Relaxed structures: Fm-3m BaTe(100) on Fm-3m GeTe(111)

6 cells of BaTe(100) on 10 of GeTe(111), with [03-1] along [3-2-1]; the film is strained by +3.7% and −0.2% in the plane and −0.2% along its normal. The learned potential PET-MAD placed the film on the substrate, for up to three pairs of terminations. DFT then relaxed up to 6 Å on each side of the interface, with the rest of the substrate held and the rest of the film rigid, and the same atoms of each slab alone.

The interface (36 Ba, 70 Ge and 106 Te atoms), relaxed in r2SCAN+rVV10:
212
Lattice="-8.4071 7.2808 0 -12.6107 -7.2808 0 0 0 57.6" pbc="T T F"
Ge -18.902 -1.224 7.081
Ge -14.698 -1.223 7.081
Ge -10.495 -1.224 7.081
Ge -6.291 -1.224 7.081
Ge -10.495 6.057 7.081
Te -16.8 -2.457 8.452
Te -12.596 -2.457 8.452
Te -8.393 -2.457 8.452
Te -18.912 1.146 8.471
Te -14.709 1.146 8.471
Te -10.505 1.146 8.471
Te -6.301 1.146 8.471
Te -2.098 1.146 8.471
Te -12.596 4.823 8.452
Te -8.393 4.823 8.452
Ge -12.603 -7.239 10.005
Ge -16.806 0.042 10.005
Ge -12.603 0.042 10.005
Ge -8.399 0.042 10.005
Ge -4.196 0.042 10.005
Ge -14.708 -3.573 10.523
Ge -10.504 -3.573 10.523
Ge -6.301 -3.573 10.523
Ge -10.504 3.708 10.523
Ge -6.301 3.708 10.523
Te -12.607 -4.871 11.988
Te -16.81 2.41 11.988
Te -12.607 2.41 11.988
Te -8.403 2.41 11.988
Te -4.2 2.41 11.988
Te -18.915 -1.266 12.073
Te -14.711 -1.266 12.073
Te -10.508 -1.266 12.073
Te -6.304 -1.266 12.073
Te -10.508 6.015 12.073
Ge -10.509 -6.067 13.755
Ge -16.814 -2.427 13.755
Ge -12.611 -2.427 13.755
Ge -8.407 -2.427 13.755
Ge -4.204 -2.427 13.755
Ge -14.713 1.213 13.755
Ge -10.509 1.214 13.755
Ge -6.305 1.214 13.755
Ge -2.102 1.214 13.755
Ge -8.407 4.854 13.755
Te -14.713 -3.64 15.471
Te -10.509 -3.64 15.471
Te -6.305 -3.64 15.471
Te -16.814 0 15.471
Te -12.611 0 15.471
Te -8.407 0 15.471
Te -4.204 0 15.471
Te 0 0 15.471
Te -10.509 3.64 15.471
Te -6.305 3.64 15.471
Ge -12.611 -4.854 17.187
Ge -8.407 -4.854 17.187
Ge -18.916 -1.214 17.187
Ge -14.713 -1.213 17.187
Ge -10.509 -1.213 17.187
Ge -6.305 -1.214 17.187
Ge -2.102 -1.213 17.187
Ge -12.611 2.427 17.187
Ge -8.407 2.427 17.187
Ge -4.204 2.427 17.187
Te -10.509 -6.067 18.903
Te -16.814 -2.427 18.903
Te -12.611 -2.427 18.903
Te -8.407 -2.427 18.903
Te -4.204 -2.427 18.903
Te -14.713 1.213 18.903
Te -10.509 1.214 18.903
Te -6.305 1.214 18.903
Te -2.102 1.214 18.903
Te -8.407 4.854 18.903
Ge -14.713 -3.64 20.619
Ge -10.509 -3.64 20.619
Ge -6.305 -3.64 20.619
Ge -16.814 0 20.619
Ge -12.611 0 20.619
Ge -8.407 0 20.619
Ge -4.204 0 20.619
Ge 0 0 20.619
Ge -10.509 3.64 20.619
Ge -6.305 3.64 20.619
Te -12.611 -4.854 22.335
Te -8.407 -4.854 22.335
Te -18.916 -1.214 22.335
Te -14.713 -1.213 22.335
Te -10.509 -1.213 22.335
Te -6.305 -1.214 22.335
Te -2.102 -1.213 22.335
Te -12.611 2.427 22.335
Te -8.407 2.427 22.335
Te -4.204 2.427 22.335
Ge -10.509 -6.067 24.052
Ge -16.814 -2.427 24.052
Ge -12.611 -2.427 24.052
Ge -8.407 -2.427 24.052
Ge -4.204 -2.427 24.052
Ge -14.713 1.213 24.052
Ge -10.509 1.214 24.052
Ge -6.305 1.214 24.052
Ge -2.102 1.214 24.052
Ge -8.407 4.854 24.052
Te -14.693 -3.613 25.746
Te -10.503 3.672 25.718
Te -6.288 3.689 25.718
Te -12.609 -7.21 25.792
Te -10.492 -3.641 25.802
Te -6.304 -3.625 25.788
Te -16.796 0.042 25.782
Te -12.582 0.014 25.788
Te -8.391 -0.021 25.796
Te -4.211 0.025 25.775
Ge -18.943 -1.272 27.197
Ge -14.729 -1.259 27.186
Ge -10.512 -1.22 27.284
Ge -6.39 -1.3 27.435
Ge -10.593 5.925 27.357
Ge -12.645 -4.937 27.662
Ge -4.257 2.322 27.652
Ge -8.37 2.383 27.686
Ge -8.426 -4.861 27.782
Ge -12.567 2.405 27.767
Te -16.852 -2.304 29.138
Te -8.417 4.961 29.14
Te -10.412 1.186 29.178
Te -6.28 1.222 29.25
Te -8.332 -2.416 29.325
Te -12.685 -2.323 29.311
Te -14.669 1.177 29.287
Te -2.153 1.257 29.307
Te -12.475 4.887 29.297
Te -10.582 -6.027 29.371
Ge -14.807 -3.593 30.494
Ge -10.374 3.603 30.507
Ge -6.204 3.735 30.503
Ge -10.847 -3.735 30.752
Ge -14.918 3.393 30.755
Ba -14.221 -0.923 32.774
Ba -19.211 0.116 32.914
Te -12.526 -4.12 33.041
Ba -3.108 1.334 32.971
Te -16.167 2.084 32.986
Te -17.387 -2.857 33.134
Ba -9.234 -1.995 33.077
Te -6.178 -0.384 33.129
Te -11.196 0.848 33.137
Ba -8.053 2.563 33.12
Te -9.645 5.712 33.135
Ba -12.691 3.992 33.155
Te -14.271 -0.987 36.415
Ba -12.491 -4.007 36.528
Te -9.348 -2.197 36.538
Te -19.131 0.246 36.47
Te -3.019 1.458 36.504
Ba -15.997 2.057 36.516
Ba -17.399 -2.805 36.556
Ba -6.179 -0.359 36.563
Ba -11.139 0.824 36.56
Te -7.96 2.657 36.552
Te -12.852 3.88 36.577
Ba -9.671 5.713 36.567
Te -12.499 -4.012 40.028
Te -17.403 -2.798 40.028
Ba -9.346 -2.192 40.028
Ba -14.25 -0.978 40.028
Te -6.193 -0.371 40.028
Ba -19.154 0.235 40.028
Te -11.098 0.842 40.028
Ba -3.041 1.449 40.028
Te -16.002 2.055 40.028
Ba -7.945 2.662 40.028
Ba -12.849 3.876 40.028
Te -9.696 5.696 40.028
Ba -12.499 -4.012 43.531
Ba -17.403 -2.798 43.531
Te -9.346 -2.192 43.531
Te -14.25 -0.978 43.531
Ba -6.193 -0.371 43.531
Te -19.154 0.235 43.531
Ba -11.098 0.842 43.531
Te -3.041 1.449 43.531
Ba -16.002 2.055 43.531
Te -7.945 2.662 43.531
Te -12.849 3.876 43.531
Ba -9.696 5.696 43.531
Te -12.497 -4.008 47.017
Te -17.401 -2.795 47.017
Ba -9.336 -2.187 47.041
Ba -14.24 -0.974 47.041
Te -6.192 -0.368 47.017
Ba -19.144 0.24 47.041
Te -11.096 0.845 47.017
Ba -3.031 1.453 47.041
Te -16 2.059 47.017
Ba -7.935 2.667 47.041
Ba -12.839 3.88 47.041
Te -9.695 5.699 47.017
Ba -12.487 -4.011 50.423
Ba -17.392 -2.797 50.423
Ba -6.182 -0.37 50.423
Ba -11.086 0.843 50.423
Ba -15.99 2.057 50.423
Ba -9.685 5.697 50.423
Te -9.336 -2.187 50.507
Te -14.24 -0.974 50.507
Te -19.144 0.24 50.507
Te -3.03 1.453 50.507
Te -7.935 2.667 50.507
Te -12.839 3.88 50.507

The strained slab of Fm-3m BaTe(100) alone (36 Ba and 36 Te atoms), relaxed in r2SCAN+rVV10:
72
Lattice="-8.4071 7.2808 0 -12.6107 -7.2808 0 0 0 30.72" pbc="T T F"
Te -12.495 -4.01 6.634
Te -17.4 -2.797 6.634
Te -6.19 -0.37 6.634
Te -11.094 0.844 6.634
Te -15.998 2.057 6.634
Te -9.693 5.697 6.634
Ba -9.342 -2.194 6.716
Ba -14.246 -0.98 6.716
Ba -19.15 0.233 6.716
Ba -3.036 1.447 6.716
Ba -7.94 2.66 6.716
Ba -12.845 3.873 6.716
Ba -12.499 -4.013 10.098
Ba -17.403 -2.799 10.098
Te -9.347 -2.189 10.122
Te -14.252 -0.976 10.122
Ba -6.194 -0.372 10.098
Te -19.156 0.238 10.122
Ba -11.098 0.841 10.098
Te -3.042 1.451 10.122
Ba -16.002 2.055 10.098
Te -7.946 2.665 10.122
Te -12.85 3.878 10.122
Ba -9.697 5.695 10.098
Te -12.503 -4.013 13.608
Te -17.407 -2.8 13.608
Ba -9.351 -2.193 13.608
Ba -14.255 -0.98 13.608
Te -6.198 -0.373 13.608
Ba -19.159 0.234 13.608
Te -11.102 0.84 13.608
Ba -3.045 1.447 13.608
Te -16.006 2.054 13.608
Ba -7.949 2.661 13.608
Ba -12.854 3.874 13.608
Te -9.701 5.694 13.608
Ba -12.503 -4.013 17.11
Ba -17.407 -2.8 17.11
Te -9.351 -2.193 17.11
Te -14.255 -0.98 17.11
Ba -6.198 -0.373 17.11
Te -19.159 0.234 17.11
Ba -11.102 0.84 17.11
Te -3.045 1.447 17.11
Ba -16.006 2.054 17.11
Te -7.949 2.661 17.11
Te -12.854 3.874 17.11
Ba -9.701 5.694 17.11
Te -12.502 -4.01 20.597
Te -17.406 -2.797 20.597
Ba -9.341 -2.189 20.621
Ba -14.245 -0.975 20.621
Te -6.197 -0.37 20.597
Ba -19.149 0.238 20.621
Te -11.101 0.844 20.597
Ba -3.035 1.452 20.621
Te -16.005 2.057 20.597
Ba -7.939 2.665 20.621
Ba -12.844 3.879 20.621
Te -9.7 5.697 20.597
Ba -12.492 -4.012 24.003
Ba -17.396 -2.799 24.003
Ba -6.187 -0.372 24.003
Ba -11.091 0.841 24.003
Ba -15.995 2.055 24.003
Ba -9.69 5.695 24.003
Te -9.341 -2.189 24.086
Te -14.245 -0.975 24.086
Te -19.149 0.238 24.086
Te -3.035 1.452 24.086
Te -7.939 2.665 24.086
Te -12.843 3.879 24.086
